Relaxed structures from a DFT study of an As dangling bond (backed by two Ga and one In) near the interface of Al2O3 on In0.5Ga0.5As(110)

They can include metastable forms and reference structures, such as a clean host or a free molecule. Learned potentials proposed many of the starting structures, and made any amorphous part.

A reaction's end (Al60As54Ga30H5In24O90, net moment 1 μB), relaxed in r2SCAN:
263
Lattice="11.849 0 0 0 12.4576 0 0.4713 -0.3127 30.4117" pbc="T T T"
As 1.636 4.112 0.151
As 1.618 8.214 0.187
As 7.35 8.27 0.177
As 1.621 12.41 0.314
As 7.815 4.156 0.453
Ga 3.08 6.169 0.495
Ga 9.072 1.918 0.646
Ga 8.893 6.472 0.665
Ga 8.923 10.049 0.72
Ga 2.726 10.277 0.82
As 7.722 12.294 0.801
Ga 2.741 2.074 0.858
H 8.522 12.305 2.088
In 0.21 4.105 2.36
In 0.266 8.202 2.434
In 6.104 4.138 2.5
In 6.048 8.185 2.463
In 0.16 12.33 2.499
As 10.478 2.005 2.643
As 4.441 2.09 2.621
As 4.423 6.137 2.589
As 10.431 6.182 2.562
As 4.394 10.228 2.619
As 10.431 10.219 2.643
In 5.83 12.371 2.691
As 1.679 4.072 4.583
As 7.654 4.055 4.619
Ga 9.023 6.139 4.631
As 1.731 8.175 4.619
As 7.617 8.191 4.588
As 1.717 12.35 4.633
Ga 3.049 2.007 4.691
Ga 8.991 1.968 4.659
Ga 3.113 6.108 4.663
Ga 3.06 10.261 4.705
Ga 8.978 10.264 4.655
As 7.589 12.352 4.671
As 10.351 1.942 6.74
In 6.049 4.023 6.701
In 11.944 4.026 6.673
As 4.442 6.088 6.737
As 10.352 6.104 6.718
In 6.039 8.166 6.691
In 11.946 8.179 6.662
As 4.447 10.251 6.747
As 10.349 10.261 6.709
In 0.107 12.333 6.701
As 4.423 1.962 6.757
In 6.025 12.345 6.774
Ga 3.035 1.943 8.818
Ga 8.999 1.928 8.831
As 1.664 4.009 8.787
As 7.638 3.998 8.79
Ga 3.044 6.08 8.773
Ga 8.993 6.084 8.796
As 1.685 8.162 8.751
As 7.631 8.158 8.781
Ga 3.057 10.233 8.794
Ga 8.989 10.241 8.775
As 1.69 12.311 8.795
As 7.627 12.318 8.844
In 6.014 3.965 10.845
As 4.434 6.049 10.811
In 11.943 8.145 10.832
As 4.443 10.209 10.846
As 10.335 10.226 10.84
As 4.392 1.915 10.898
As 10.338 1.902 10.939
In 11.943 3.979 10.899
As 10.347 6.06 10.879
In 6.025 8.126 10.856
In 5.998 12.315 10.902
In 11.957 12.294 10.887
Ga 8.888 10.233 12.846
As 7.575 3.962 12.947
Ga 3.103 6.036 12.874
Ga 8.944 6.024 12.93
As 1.732 8.11 12.873
Ga 3.113 10.18 12.92
Ga 3.074 1.903 13.011
Ga 8.944 1.889 13.018
As 1.714 3.974 12.97
As 7.593 8.11 12.955
As 1.745 12.252 12.951
As 7.529 12.302 13.03
In 11.846 8.085 14.823
As 10.298 10.167 14.812
In 11.907 12.211 14.944
As 4.389 6.034 14.973
As 10.331 5.977 14.968
As 4.438 10.146 15.022
As 4.413 1.93 15.15
As 10.436 1.873 15.056
In 6.041 3.964 15.076
In 12.018 3.972 15.093
In 6.031 8.069 15.075
In 6.003 12.278 15.228
Ga 2.627 6.306 16.695
Ga 2.745 9.933 16.802
Ga 8.988 10.073 16.878
As 7.912 3.752 16.968
As 1.694 12.231 16.99
As 7.907 -0.158 17.092
Ga 2.826 1.987 17.071
Ga 9.021 5.939 17.07
As 1.104 8.148 17.098
As 7.592 7.981 17.214
As 1.509 4.17 17.337
Ga 9.659 1.843 17.438
H 6.975 3.874 18.128
H 3.525 9.531 18.19
O 3.657 6.65 18.262
O 10.382 10.064 18.266
O 10.866 2.919 18.493
O 3.407 1.524 18.935
O 9.969 5.595 18.867
O 10.425 0.59 18.984
O 5.144 4.111 19.192
Al 11.367 4.537 19.185
Al 11.005 11.445 19.178
Al 2.133 0.201 19.343
Al 3.996 5.379 19.431
Al 3.886 8 19.411
O 5.275 9.126 19.574
O 8.091 9.977 19.643
Al 7.097 8.516 19.666
Al 9.797 9.197 19.724
O 0.791 11.262 19.783
O 8.837 7.768 19.883
Al 11.15 1.917 20.002
Al 4.08 2.779 20.039
O 6.282 11.667 20.005
H 8.026 3.313 20.247
O 2.882 4.21 20.216
O 3.238 11.299 20.196
O 1.081 1.422 20.274
Al 8.963 6.113 20.254
O 2.292 8.412 20.282
Al 6.53 3.979 20.439
O 0.705 5.728 20.386
Al 4.912 10.67 20.377
O 7.266 5.677 20.45
O 4.545 6.691 20.485
Al 1.906 10.145 20.522
O 5.77 2.317 20.616
O 11.337 8.631 20.649
O 10.102 10.835 20.748
Al 6.279 0.717 20.824
O 10.949 3.666 20.784
Al 8.13 11.262 20.783
Al 0.811 7.441 20.86
O 8.019 0.578 21.132
O 6.764 8.063 21.423
Al 1.736 4.684 21.479
Al 5.959 6.424 21.547
O 10.629 1.248 21.677
O 3.484 2.189 21.692
Al 1.812 1.847 21.813
O 5.562 4.598 21.916
O 9.819 6.002 21.87
Al 11.219 10.025 21.965
O 5.167 0.378 22.09
O 4.995 10.219 22.131
Al 8.967 1.524 22.225
O 1.227 10.023 22.153
Al 10.194 4.277 22.267
O 7.775 10.566 22.406
O 1.141 3.294 22.516
Al 6.487 9.32 22.587
O 8.774 3.226 22.734
O 2.686 5.503 22.708
O 0.594 7.119 22.682
Al 4.811 2.007 22.942
O 1.374 0.566 22.977
Al 10.649 7.209 22.994
Al 11.417 0.493 23.071
O 5.219 6.697 23.14
O 10.445 8.941 23.156
Al 4.428 5.087 23.319
O 11.04 11.299 23.299
Al 4.741 11.619 23.286
O 8.951 0.517 23.709
O 11.144 4.48 23.73
Al 1.97 9.703 23.722
O 2.903 8.23 23.843
O 6.449 2.002 23.859
Al 2 6.659 23.903
O 4.288 3.463 24.008
Al 7.964 11.469 23.968
Al 7.556 3.37 24.145
O 4.085 0.797 24.185
O 6.16 8.807 24.215
O 3.206 10.934 24.151
O 6.255 11.735 24.209
Al 0.468 3.081 24.294
O 11.167 1.655 24.368
Al 4.55 7.707 24.401
Al 2.334 0.64 24.487
O 10.142 6.797 24.63
Al 10.715 10.087 24.591
O 6.824 4.786 24.723
O 3.654 6.077 24.915
O 0.695 9.727 24.912
O 2.057 2.313 24.958
O 8.865 10.331 24.958
Al 9.5 1.373 25.229
Al 5.995 0.738 25.258
Al 11.247 5.412 25.269
O 8.781 2.995 25.395
O 0.934 6.453 25.384
Al 3.708 2.852 25.545
O 12.09 3.907 25.866
Al 6.558 8.566 25.925
O 2.043 -0.138 26.036
O 7.715 0.523 25.953
Al 3.312 11.085 25.982
O 7.527 7.063 26.089
O 4.824 8.24 26.134
Al 9.278 7.093 26.161
O 5.025 1.873 26.343
Al 6.831 5.378 26.347
O 4.917 11.517 26.326
O 10.773 10.367 26.371
Al 3.8 5.672 26.649
O 3.011 4.045 26.726
O 10.209 5.713 26.767
O 2.514 9.769 26.839
Al 0.65 9.995 26.768
Al 8.985 10.158 26.787
O 10.084 1.479 26.884
O 7.139 9.88 26.945
Al 1.194 6.872 27.137
Al 8.973 3.116 27.183
Al 1.339 3.723 27.241
O 5.373 5.536 27.171
O 9.449 8.428 27.297
O 2.905 7.022 27.437
O 7.729 4.379 27.532
Al 3.741 8.623 27.52
O 12.15 8.324 27.585
Al 7.914 0.395 27.719
Al 5.749 10.789 27.706
Al 1.752 0.38 27.803
O 0.943 2.033 27.813
O 0.759 5.323 27.952
O 0.493 11.518 27.959
O 9.079 11.528 27.98
Al 4.953 1.271 28.084
Al 11.086 1.915 28.245
O 6.278 -0.064 28.303
O 3.381 0.616 28.258
O 8.028 2.041 28.281
O 10.4 3.564 28.332
Al 10.872 5.261 28.352
O 4.735 9.633 28.503
Al 10.668 8.298 28.625
Al 10.723 11.532 28.79
Al 6.939 3.368 28.877
O 5.415 2.623 29.045
O 10.516 6.649 29.362
O 10.698 0.764 29.51
O 10.581 9.859 29.496
H 4.632 5.866 29.773

A reaction's end (Al60As54Ga30H5In24O90, net moment 1 μB), relaxed in r2SCAN:
263
Lattice="11.849 0 0 0 12.4576 0 0.4713 -0.3127 30.4117" pbc="T T T"
As 1.619 4.092 0.16
As 1.601 8.193 0.205
As 7.346 8.269 0.184
As 1.594 12.375 0.332
As 7.81 4.156 0.445
Ga 3.066 6.15 0.498
Ga 9.066 1.913 0.647
Ga 8.888 6.47 0.671
Ga 8.921 10.05 0.723
Ga 2.708 10.252 0.847
As 7.711 12.291 0.804
Ga 2.711 2.041 0.861
H 8.51 12.304 2.091
In 0.194 4.095 2.371
In 6.094 4.127 2.497
In 0.252 8.189 2.452
In 6.04 8.176 2.469
In 0.143 12.318 2.52
As 4.423 2.08 2.619
As 4.412 6.127 2.593
As 10.415 6.171 2.578
As 4.384 10.216 2.638
As 10.461 1.996 2.655
As 10.415 10.208 2.658
In 5.816 12.364 2.695
As 7.63 4.046 4.634
As 1.665 4.066 4.594
Ga 9.003 6.129 4.646
As 1.716 8.167 4.637
As 7.599 8.182 4.603
Ga 3.037 2.002 4.698
Ga 8.973 1.962 4.672
Ga 3.101 6.101 4.671
Ga 3.045 10.255 4.722
Ga 8.96 10.255 4.667
As 1.702 12.345 4.652
As 7.571 12.344 4.68
In 6.035 4.019 6.731
In 11.926 4.022 6.683
As 10.33 6.098 6.737
In 6.02 8.162 6.706
In 11.926 8.172 6.679
As 10.332 10.257 6.723
In 11.937 12.332 6.717
As 10.329 1.94 6.757
As 4.406 1.96 6.769
As 4.424 6.083 6.752
As 4.428 10.248 6.767
In 6.008 12.341 6.784
Ga 3.016 1.945 8.829
As 1.642 4.008 8.801
As 7.61 3.998 8.838
Ga 3.025 6.077 8.79
Ga 8.971 6.081 8.819
As 1.664 8.159 8.77
As 7.611 8.158 8.798
Ga 3.034 10.233 8.811
Ga 8.971 10.241 8.788
As 1.667 12.314 8.815
Ga 8.976 1.93 8.851
As 7.607 12.317 8.858
As 4.413 6.05 10.833
As 4.371 1.92 10.913
In 5.998 3.969 10.915
In 11.92 3.981 10.912
As 10.32 6.06 10.907
In 6.002 8.128 10.872
In 11.921 8.143 10.852
As 4.417 10.21 10.864
As 10.315 10.228 10.856
In 5.972 12.318 10.912
In 11.933 12.301 10.907
As 10.31 1.909 10.964
Ga 3.089 6.034 12.899
As 1.707 8.106 12.899
Ga 3.084 10.183 12.937
Ga 8.855 10.246 12.851
Ga 3.059 1.908 13.025
Ga 8.907 1.908 13.042
As 1.696 3.976 12.982
Ga 8.914 6.028 12.959
As 7.568 8.118 12.974
As 1.719 12.258 12.973
As 7.5 12.316 13.041
As 7.534 3.977 13.051
In 11.798 8.106 14.834
As 10.25 10.182 14.825
As 4.37 6.029 15.007
As 10.294 5.982 15.002
As 4.42 10.155 15.031
In 11.873 12.218 14.962
As 10.415 1.891 15.067
In 11.992 3.992 15.093
In 5.999 8.07 15.088
As 4.411 1.944 15.157
In 6.051 3.965 15.248
In 5.987 12.28 15.246
Ga 2.569 6.386 16.668
Ga 2.732 9.983 16.813
Ga 8.941 10.052 16.891
As 1.694 12.279 16.972
As 7.896 -0.166 17.104
Ga 2.834 2.03 17.066
Ga 8.984 5.876 17.102
As 1.059 8.222 17.102
As 7.559 7.944 17.23
As 7.806 3.738 17.273
As 1.497 4.216 17.326
Ga 9.669 1.866 17.435
H 3.497 9.628 18.214
O 3.536 6.751 18.271
O 10.328 10.04 18.28
O 10.872 2.931 18.527
O 3.43 1.562 18.907
O 4.894 4.193 18.896
O 9.975 5.564 18.905
O 10.478 0.592 18.962
Al 11.424 4.56 19.174
Al 10.989 11.423 19.171
Al 2.162 0.23 19.309
Al 6.58 3.99 19.369
Al 3.782 5.415 19.377
Al 3.877 8.011 19.467
O 5.254 9.141 19.61
H 8.758 3.027 19.707
Al 7.052 8.459 19.683
Al 9.749 9.165 19.738
O 8.039 9.924 19.688
O 0.79 11.26 19.745
O 8.79 7.714 19.907
Al 11.239 1.899 19.991
Al 4.124 2.851 19.984
O 6.302 11.732 19.96
O 6.009 2.428 20.086
O 2.8 4.196 20.223
O 3.25 11.359 20.202
O 1.152 1.425 20.278
Al 8.944 6.062 20.27
O 2.297 8.447 20.317
Al 4.931 10.734 20.329
H 8.514 3.07 20.413
O 7.272 5.366 20.376
O 0.71 5.783 20.377
O 4.531 6.618 20.443
Al 1.917 10.188 20.514
Al 6.385 0.856 20.655
O 11.298 8.63 20.651
O 10.073 10.834 20.736
O 11.107 3.682 20.802
Al 8.104 11.264 20.765
Al 0.802 7.481 20.88
O 8.104 0.603 21.058
O 6.7 7.904 21.407
Al 1.656 4.672 21.487
Al 5.883 6.155 21.538
O 3.612 2.218 21.623
O 10.711 1.224 21.659
Al 1.938 1.851 21.799
O 9.805 5.972 21.877
O 5.279 4.423 21.967
Al 11.2 10.034 21.952
O 5.421 0.641 22.052
O 1.211 10.051 22.13
O 5.049 10.35 22.091
Al 9.059 1.454 22.228
Al 10.284 4.268 22.262
O 7.751 10.532 22.38
Al 6.453 9.258 22.517
O 1.217 3.245 22.553
O 8.852 3.192 22.631
O 2.566 5.534 22.717
O 0.555 7.171 22.689
O 1.471 0.553 22.938
Al 4.912 2.263 22.94
Al 11.532 0.485 23.044
Al 10.617 7.225 22.994
O 5.175 6.625 23.125
O 10.419 8.96 23.152
Al 4.85 11.815 23.19
Al 4.258 5.089 23.324
O 11.056 11.315 23.281
O 8.952 0.492 23.704
O 11.209 4.473 23.725
Al 1.991 9.767 23.689
O 2.906 8.278 23.806
O 6.513 2.149 23.916
Al 1.948 6.723 23.914
Al 7.971 11.434 23.931
O 4.153 0.876 24.068
Al 7.71 3.433 24.098
O 4.259 3.526 24.136
O 3.207 11.039 24.099
O 6.137 8.792 24.163
O 6.298 11.829 24.21
O 11.209 1.623 24.343
Al 0.525 3.045 24.319
Al 4.539 7.689 24.369
Al 2.436 0.582 24.454
O 7.103 4.908 24.633
O 10.144 6.786 24.626
Al 10.731 10.104 24.58
O 3.562 6.115 24.901
O 0.717 9.759 24.888
O 8.875 10.335 24.949
O 2.08 2.245 24.989
Al 6.114 0.87 25.21
Al 9.545 1.339 25.227
Al 11.261 5.404 25.272
O 8.897 2.996 25.355
O 0.91 6.487 25.404
Al 3.691 2.822 25.616
O 12.12 3.902 25.872
Al 6.557 8.573 25.884
Al 3.332 11.038 25.947
O 2.104 -0.15 26.035
O 7.771 0.587 25.965
O 7.542 7.096 26.102
O 4.832 8.209 26.106
Al 9.291 7.096 26.161
O 5.029 1.822 26.34
Al 6.898 5.383 26.275
O 4.921 11.408 26.332
O 10.788 10.359 26.357
Al 3.789 5.659 26.616
O 3 4.036 26.766
O 10.216 5.708 26.767
O 2.525 9.73 26.81
Al 0.667 9.991 26.756
Al 8.999 10.146 26.781
O 10.137 1.467 26.879
O 7.159 9.865 26.924
O 5.388 5.45 27.008
Al 9.018 3.102 27.158
Al 1.206 6.878 27.156
Al 1.333 3.724 27.28
O 9.475 8.427 27.3
O 2.925 7.002 27.45
O 7.753 4.355 27.484
Al 3.765 8.602 27.501
O 12.168 8.334 27.599
Al 7.934 0.387 27.726
Al 5.764 10.748 27.707
Al 1.782 0.374 27.777
O 0.963 2.022 27.827
O 0.513 11.515 27.944
O 0.758 5.333 27.967
O 9.099 11.518 27.971
Al 4.976 1.233 28.085
O 6.299 -0.093 28.291
O 3.392 0.619 28.295
Al 11.108 1.903 28.259
O 8.078 2.034 28.281
O 10.428 3.558 28.329
Al 10.871 5.264 28.356
O 4.766 9.574 28.511
Al 10.684 8.3 28.635
Al 6.97 3.357 28.842
Al 10.744 11.527 28.787
O 5.453 2.603 29.012
O 10.515 6.65 29.369
O 10.706 0.752 29.519
O 10.591 9.86 29.506
H 4.613 5.842 29.767

A reaction's end (Al60As54Ga30H5In24O90, net moment 1 μB), relaxed in r2SCAN:
263
Lattice="11.849 0 0 0 12.4576 0 0.4713 -0.3127 30.4117" pbc="T T T"
As 1.62 4.119 0.143
As 1.602 8.232 0.183
As 7.342 8.278 0.169
As 1.599 12.422 0.323
As 7.812 4.169 0.444
Ga 3.062 6.184 0.484
Ga 9.06 1.924 0.654
Ga 8.885 6.481 0.665
Ga 8.915 10.053 0.719
Ga 2.705 10.291 0.837
As 7.708 12.301 0.796
Ga 2.72 2.083 0.866
H 8.507 12.313 2.083
In 0.191 4.12 2.357
In 0.249 8.217 2.435
In 6.087 4.154 2.489
In 6.032 8.199 2.455
In 0.134 12.345 2.51
As 10.458 2.022 2.65
As 4.422 2.106 2.619
As 4.403 6.152 2.576
As 10.414 6.198 2.564
As 4.377 10.243 2.624
As 10.411 10.231 2.646
In 5.813 12.388 2.689
As 1.655 4.092 4.58
As 7.628 4.074 4.615
Ga 8.998 6.157 4.633
As 1.71 8.194 4.618
As 7.591 8.209 4.586
As 1.692 12.369 4.638
Ga 3.025 2.026 4.692
Ga 8.965 1.988 4.667
Ga 3.091 6.126 4.656
Ga 3.038 10.281 4.712
Ga 8.953 10.281 4.658
As 7.565 12.37 4.669
As 10.321 1.966 6.745
In 6.022 4.045 6.702
In 11.915 4.049 6.674
As 4.414 6.11 6.729
As 10.322 6.127 6.718
In 6.011 8.188 6.692
In 11.918 8.202 6.661
As 10.32 10.283 6.71
In 11.927 12.356 6.708
As 4.395 1.986 6.755
As 4.42 10.274 6.754
In 5.997 12.369 6.773
As 1.654 8.188 8.747
Ga 3.003 1.97 8.818
Ga 8.969 1.956 8.844
As 1.631 4.035 8.787
As 7.604 4.025 8.794
Ga 3.011 6.104 8.767
Ga 8.959 6.111 8.798
As 7.594 8.186 8.786
Ga 3.022 10.262 8.801
Ga 8.954 10.269 8.777
As 1.656 12.339 8.803
As 7.595 12.347 8.841
As 4.392 6.071 10.807
In 11.899 8.18 10.823
As 10.3 10.263 10.837
In 5.965 -0.109 10.901
As 4.356 1.946 10.897
In 5.983 3.993 10.856
In 11.91 3.999 10.905
As 10.315 6.085 10.873
In 5.974 8.157 10.861
As 4.399 10.25 10.857
In 11.922 12.333 10.901
As 10.296 1.934 10.955
Ga 8.851 10.274 12.844
Ga 8.903 6.045 12.92
Ga 3.037 6.067 12.858
As 7.568 8.143 12.94
As 1.699 8.158 12.853
Ga 3.063 10.236 12.934
As 7.5 -0.115 13.016
Ga 3.032 1.936 13.008
As 1.655 3.993 12.995
As 7.54 3.983 12.958
As 1.676 12.303 12.991
Ga 8.947 1.92 13.08
In 11.82 8.14 14.797
As 10.273 10.211 14.802
As 10.342 6.01 14.922
As 4.338 6.107 14.94
In 11.784 -0.119 14.967
In 6.001 8.122 15.048
As 4.414 10.201 15.027
As 4.398 1.963 15.132
In 11.908 3.901 15.105
In 5.971 4.048 15.069
In 6.011 -0.136 15.227
As 10.205 1.903 15.249
Ga 2.57 6.334 16.643
Ga 2.708 9.95 16.787
Ga 8.976 10.126 16.867
Ga 2.797 1.983 17.03
As 7.822 3.89 16.963
Ga 9.023 6 16.989
As 1.642 12.24 16.988
As 7.875 -0.122 17.13
As 1.058 8.176 17.084
As 7.587 8.024 17.18
As 1.504 4.188 17.296
Ga 9.333 1.959 17.991
H 6.973 4.207 18.169
O 3.567 6.666 18.248
H 3.487 9.507 18.197
O 10.368 10.043 18.271
O 11.002 2.882 18.511
O 3.422 1.489 18.911
O 9.995 5.548 18.855
O 10.483 0.553 19.078
O 4.999 4.12 19.139
Al 11.416 4.514 19.156
Al 11.03 11.406 19.18
Al 2.147 0.174 19.326
H 8.582 2.343 19.401
Al 3.834 5.378 19.401
Al 3.883 8.009 19.372
Al 7.09 8.498 19.624
O 5.286 9.116 19.566
Al 9.792 9.153 19.716
O 8.095 9.937 19.666
O 0.815 11.22 19.787
O 8.816 7.713 19.863
Al 11.236 1.894 20.025
Al 4.04 2.748 19.995
O 6.312 11.666 19.991
O 2.808 4.16 20.233
Al 9.023 6.069 20.24
O 3.265 11.293 20.202
O 1.155 1.388 20.314
O 2.311 8.396 20.299
Al 4.942 10.672 20.349
O 5.933 2.342 20.442
Al 6.291 4.052 20.373
O 0.72 5.734 20.388
O 4.567 6.654 20.419
O 7.369 5.443 20.507
Al 1.941 10.13 20.531
O 11.327 8.592 20.657
Al 6.352 0.726 20.787
O 11.011 3.666 20.805
O 10.11 10.792 20.757
Al 8.174 11.224 20.795
Al 0.825 7.436 20.866
O 8.063 0.521 21.181
O 6.763 7.99 21.394
Al 1.678 4.655 21.499
Al 5.928 6.397 21.55
O 10.71 1.239 21.716
O 3.578 2.194 21.684
Al 1.898 1.824 21.838
O 5.446 4.582 21.869
O 9.843 5.983 21.874
Al 11.234 10 21.963
O 5.253 0.429 22.079
O 5.036 10.227 22.106
Al 9.045 1.464 22.234
O 1.245 10 22.155
Al 10.223 4.257 22.27
O 7.801 10.507 22.407
O 1.185 3.244 22.557
O 8.766 3.191 22.633
Al 6.502 9.277 22.558
O 2.649 5.487 22.711
O 0.599 7.11 22.689
O 1.452 0.536 22.994
Al 4.848 2.003 22.998
Al 10.659 7.198 22.996
Al 11.5 0.465 23.087
O 5.2 6.659 23.134
O 10.462 8.927 23.166
Al 4.357 5.076 23.319
O 11.075 11.281 23.297
Al 4.79 11.632 23.254
O 8.981 0.485 23.726
O 11.157 4.434 23.744
Al 1.999 9.702 23.724
O 2.916 8.218 23.836
O 6.476 1.998 23.891
Al 1.988 6.662 23.908
O 4.309 3.462 24.039
Al 7.992 11.432 23.953
Al 7.616 3.339 24.126
O 3.255 10.916 24.149
O 4.12 0.769 24.169
O 6.167 8.77 24.189
O 6.291 11.723 24.199
Al 0.499 3.045 24.324
O 11.221 1.603 24.398
Al 4.556 7.689 24.4
Al 2.38 0.619 24.516
O 10.161 6.769 24.628
Al 10.745 10.074 24.593
O 6.932 4.791 24.663
O 3.64 6.064 24.909
O 0.726 9.721 24.915
O 2.099 2.289 24.986
O 8.89 10.309 24.956
Al 9.538 1.325 25.244
Al 6.025 0.7 25.287
Al 11.265 5.387 25.277
O 8.844 2.962 25.364
O 0.94 6.445 25.393
Al 3.731 2.853 25.587
O 12.122 3.891 25.882
Al 6.58 8.554 25.907
O 7.743 0.509 25.971
Al 3.358 11.062 25.982
O 2.089 -0.163 26.057
O 7.553 7.057 26.074
O 4.844 8.224 26.126
Al 9.304 7.083 26.161
O 5.039 1.849 26.348
Al 6.876 5.36 26.294
O 4.961 11.52 26.321
O 10.799 10.363 26.367
Al 3.813 5.662 26.646
O 3.024 4.041 26.754
O 10.226 5.697 26.77
O 2.546 9.753 26.836
Al 0.677 9.991 26.771
Al 9.011 10.146 26.786
O 10.112 1.461 26.898
O 7.162 9.867 26.929
O 5.403 5.494 27.094
Al 1.21 6.867 27.145
Al 9.01 3.097 27.167
Al 1.354 3.715 27.28
O 9.476 8.418 27.294
O 2.927 7.011 27.437
O 7.759 4.36 27.491
Al 3.766 8.609 27.521
O 12.171 8.322 27.587
Al 7.946 0.386 27.736
Al 5.786 10.78 27.705
Al 1.783 0.359 27.831
O 0.967 2.012 27.827
O 0.77 5.325 27.962
O 0.516 11.501 27.965
O 9.103 11.511 27.984
Al 4.981 1.259 28.098
O 6.307 -0.075 28.313
O 3.414 0.598 28.279
Al 11.11 1.899 28.262
O 8.058 2.038 28.277
O 10.428 3.552 28.329
Al 10.883 5.254 28.361
O 4.766 9.624 28.488
Al 10.69 8.293 28.632
Al 10.746 11.52 28.803
Al 6.967 3.371 28.855
O 5.443 2.629 29.028
O 10.523 6.646 29.363
O 10.71 0.749 29.52
O 10.594 9.85 29.504
H 4.601 5.878 29.747
